Relaxed surfaces of Ba32Ga12O (P1)

Miller indices refer to the conventional cell with roughly a = 15.0 Å, b = 11.6 Å, c = 11.6 Å, alpha = 75.4°, beta = 73.0°, gamma = 78.8°. A slab's termination, or an adsorbate's site, needn't be the most stable one. Unless it was free, the lattice is the bulk crystal's, which may come from another functional.

A (001) slab with H added as an adsorbate (Ba32Ga12HO, net moment 0.3 μB), relaxed in RPBE with the first 29 atoms held:
46
Lattice="12.1238 0 0 3.0179 15.351 0 0 0 25.5831" pbc="T T F"
Ba 9.244 7.095 6.727
Ba 2.675 7.265 6.722
Ba 3.374 14.816 6.894
Ba 8.76 15.109 7.131
Ba 11.962 3.778 7.19
Ba 5.92 4.096 7.195
Ba 5.98 10.381 7.893
Ba 12.011 10.597 7.964
Ga 8.814 2.301 8.138
Ga 2.878 1.824 8.44
Ga 12.046 6.968 8.915
Ga 3.001 12.06 8.891
Ga 8.969 12.141 8.994
Ga 5.847 6.998 9.092
Ba 5.985 13.943 9.719
Ba 12.137 14.464 9.657
Ba 2.914 4.829 10.249
Ba 8.951 4.877 10.242
Ba 2.917 8.916 10.407
Ba 8.982 8.937 10.428
Ba 11.954 1.973 10.94
Ba 5.873 2.128 10.883
O 13.629 15.346 11.552
Ba 8.93 13.171 12.201
Ba 2.824 13.354 12.173
Ba 5.949 6.391 12.694
Ba 12.022 6.375 12.667
Ba 12 10.422 12.853
Ba 5.906 10.495 12.855
Ba 2.957 1.318 13.339
Ba 9.244 0.768 13.557
Ga 6.06 3.227 14.015
Ga 12.055 3.267 14.148
Ga 8.95 8.296 14.062
Ga 2.967 8.385 14.196
Ga 5.958 13.461 14.607
Ga 11.89 12.912 14.932
Ba 9.022 4.807 15.134
Ba 2.982 4.596 15.294
Ba 8.92 11.35 15.885
Ba 2.906 11.581 15.925
Ba 5.446 0.501 16.037
H 3.081 1.843 15.969
Ba 0.719 0.673 16.283
Ba 12.194 8.241 16.311
Ba 5.782 8.069 16.352

A (001) slab with H added as an adsorbate (Ba32Ga12HO, net moment 0.3 μB), relaxed in RPBE with the first 29 atoms held:
46
Lattice="12.1238 0 0 3.0179 15.351 0 0 0 25.5831" pbc="T T F"
Ba 5.835 8.086 6.715
Ba 0.457 0.471 6.831
Ba 12.071 8.196 6.759
Ba 5.758 0.235 7.12
Ba 8.919 11.279 7.19
Ba 2.831 11.49 7.155
Ba 2.95 4.823 7.88
Ba 9.002 4.785 7.944
Ga 11.837 12.977 8.131
Ga 5.923 13.468 8.398
Ga 12.109 3.219 8.863
Ga 2.938 8.37 8.889
Ga 5.959 3.173 8.992
Ga 8.95 8.266 9.002
Ba 9.223 0.799 9.581
Ba 2.966 1.32 9.721
Ba 12 10.422 10.23
Ba 5.906 10.495 10.228
Ba 5.949 6.391 10.389
Ba 12.022 6.375 10.416
Ba 8.93 13.171 10.882
Ba 2.824 13.354 10.91
O 13.629 15.346 11.531
Ba 11.954 1.973 12.143
Ba 5.873 2.128 12.201
Ba 2.917 8.916 12.676
Ba 8.982 8.937 12.655
Ba 2.914 4.829 12.834
Ba 8.951 4.877 12.841
Ba 5.974 13.957 13.325
Ba 12.267 14.614 13.561
Ga 9.078 12.079 13.999
Ga 5.873 6.956 14.135
Ga 12.096 6.988 14.124
Ga 2.957 12.047 14.135
Ga 2.933 1.835 14.562
Ga 8.899 2.458 15.003
Ba 12.017 10.552 15.116
Ba 6.038 10.673 15.282
Ba 5.823 3.835 15.925
Ba 12.04 3.834 15.878
H 6.094 13.453 15.959
Ba 8.467 14.75 16.031
Ba 8.915 6.978 16.294
Ba 2.954 7.312 16.322
Ba 3.758 14.674 16.266

A (001) slab with H added as an adsorbate (Ba32Ga12HO, net moment 0.3 μB), relaxed in RPBE with the first 29 atoms held:
46
Lattice="12.1238 0 0 3.0179 15.351 0 0 0 25.5831" pbc="T T F"
Ba 5.835 8.086 6.715
Ba 0.457 0.471 6.831
Ba 12.071 8.196 6.759
Ba 5.758 0.235 7.12
Ba 8.919 11.279 7.19
Ba 2.831 11.49 7.155
Ba 2.95 4.823 7.88
Ba 9.002 4.785 7.944
Ga 11.837 12.977 8.131
Ga 5.923 13.468 8.398
Ga 12.109 3.219 8.863
Ga 2.938 8.37 8.889
Ga 5.959 3.173 8.992
Ga 8.95 8.266 9.002
Ba 9.223 0.799 9.581
Ba 2.966 1.32 9.721
Ba 12 10.422 10.23
Ba 5.906 10.495 10.228
Ba 5.949 6.391 10.389
Ba 12.022 6.375 10.416
Ba 8.93 13.171 10.882
Ba 2.824 13.354 10.91
O 13.629 15.346 11.531
Ba 11.954 1.973 12.143
Ba 5.873 2.128 12.201
Ba 2.917 8.916 12.676
Ba 8.982 8.937 12.655
Ba 2.914 4.829 12.834
Ba 8.951 4.877 12.841
Ba 5.985 13.957 13.391
Ba 12.28 14.588 13.529
Ga 5.858 7.034 13.784
Ga 12.009 7.09 13.894
Ga 8.961 12.202 14.096
Ga 3.054 12.096 14.179
Ga 2.857 1.834 14.673
Ga 8.667 2.356 14.968
Ba 12.024 10.666 15.036
Ba 5.988 10.265 15.223
Ba 5.929 4.348 15.863
Ba 11.906 3.519 15.975
Ba 8.784 15.241 15.955
Ba 3.555 14.592 16.365
Ba 9.786 6.909 16.47
Ba 2.023 6.953 16.495
H 11.964 5.708 17.435

A (001) slab with NH added as an adsorbate (Ba32Ga12HNO), relaxed in RPBE with the first 29 atoms held:
47
Lattice="12.1238 0 0 3.0179 15.351 0 0 0 25.5831" pbc="T T F"
Ba 5.835 8.086 6.715
Ba 0.457 0.471 6.831
Ba 12.071 8.196 6.759
Ba 5.758 0.235 7.12
Ba 8.919 11.279 7.19
Ba 2.831 11.49 7.155
Ba 2.95 4.823 7.88
Ba 9.002 4.785 7.944
Ga 11.837 12.977 8.131
Ga 5.923 13.468 8.398
Ga 12.109 3.219 8.863
Ga 2.938 8.37 8.889
Ga 5.959 3.173 8.992
Ga 8.95 8.266 9.002
Ba 9.223 0.799 9.581
Ba 2.966 1.32 9.721
Ba 12 10.422 10.23
Ba 5.906 10.495 10.228
Ba 5.949 6.391 10.389
Ba 12.022 6.375 10.416
Ba 8.93 13.171 10.882
Ba 2.824 13.354 10.91
O 13.629 15.346 11.531
Ba 11.954 1.973 12.143
Ba 5.873 2.128 12.201
Ba 2.917 8.916 12.676
Ba 8.982 8.937 12.655
Ba 2.914 4.829 12.834
Ba 8.951 4.877 12.841
Ba 5.997 13.901 13.343
Ba 12.283 14.577 13.523
Ga 5.861 7.01 13.724
Ga 12.002 7.257 13.764
Ga 3.085 12.081 14.149
Ga 8.962 12.193 14.076
Ga 2.838 1.761 14.588
Ga 8.512 2.303 14.849
Ba 12.051 10.708 14.977
Ba 5.971 10.246 15.192
Ba 5.949 4.372 15.847
Ba 8.749 15.243 15.917
Ba 11.751 3.438 16.177
Ba 3.655 14.55 16.321
Ba 1.879 6.881 16.591
Ba 9.865 6.98 16.578
N 11.898 5.716 17.386
H 11.901 5.515 18.407

A (001) slab with NH added as an adsorbate (Ba32Ga12HNO), relaxed in RPBE with the first 29 atoms held:
47
Lattice="12.1238 0 0 3.0179 15.351 0 0 0 25.5831" pbc="T T F"
Ba 9.244 7.095 6.727
Ba 2.675 7.265 6.722
Ba 3.374 14.816 6.894
Ba 8.76 15.109 7.131
Ba 11.962 3.778 7.19
Ba 5.92 4.096 7.195
Ba 5.98 10.381 7.893
Ba 12.011 10.597 7.964
Ga 8.814 2.301 8.138
Ga 2.878 1.824 8.44
Ga 12.046 6.968 8.915
Ga 3.001 12.06 8.891
Ga 8.969 12.141 8.994
Ga 5.847 6.998 9.092
Ba 5.985 13.943 9.719
Ba 12.137 14.464 9.657
Ba 2.914 4.829 10.249
Ba 8.951 4.877 10.242
Ba 2.917 8.916 10.407
Ba 8.982 8.937 10.428
Ba 11.954 1.973 10.94
Ba 5.873 2.128 10.883
O 13.629 15.346 11.552
Ba 8.93 13.171 12.201
Ba 2.824 13.354 12.173
Ba 5.949 6.391 12.694
Ba 12.022 6.375 12.667
Ba 12 10.422 12.853
Ba 5.906 10.495 12.855
Ba 2.979 1.198 13.375
Ba 9.298 0.84 13.568
Ga 2.889 8.089 13.786
Ga 8.967 8.223 13.757
Ga 6.06 3.026 14.071
Ga 12.112 3.212 14.192
Ga 11.456 13.055 14.784
Ga 5.811 13.434 14.759
Ba 3.043 4.707 15.007
Ba 9.015 4.926 15.152
Ba 8.929 10.939 15.83
Ba 5.835 0.047 15.972
Ba 2.486 11.969 16.241
Ba 0.639 0.835 16.444
Ba 12.837 8.287 16.572
Ba 4.832 8.632 16.62
N 2.665 9.669 17.4
H 2.628 9.855 18.424
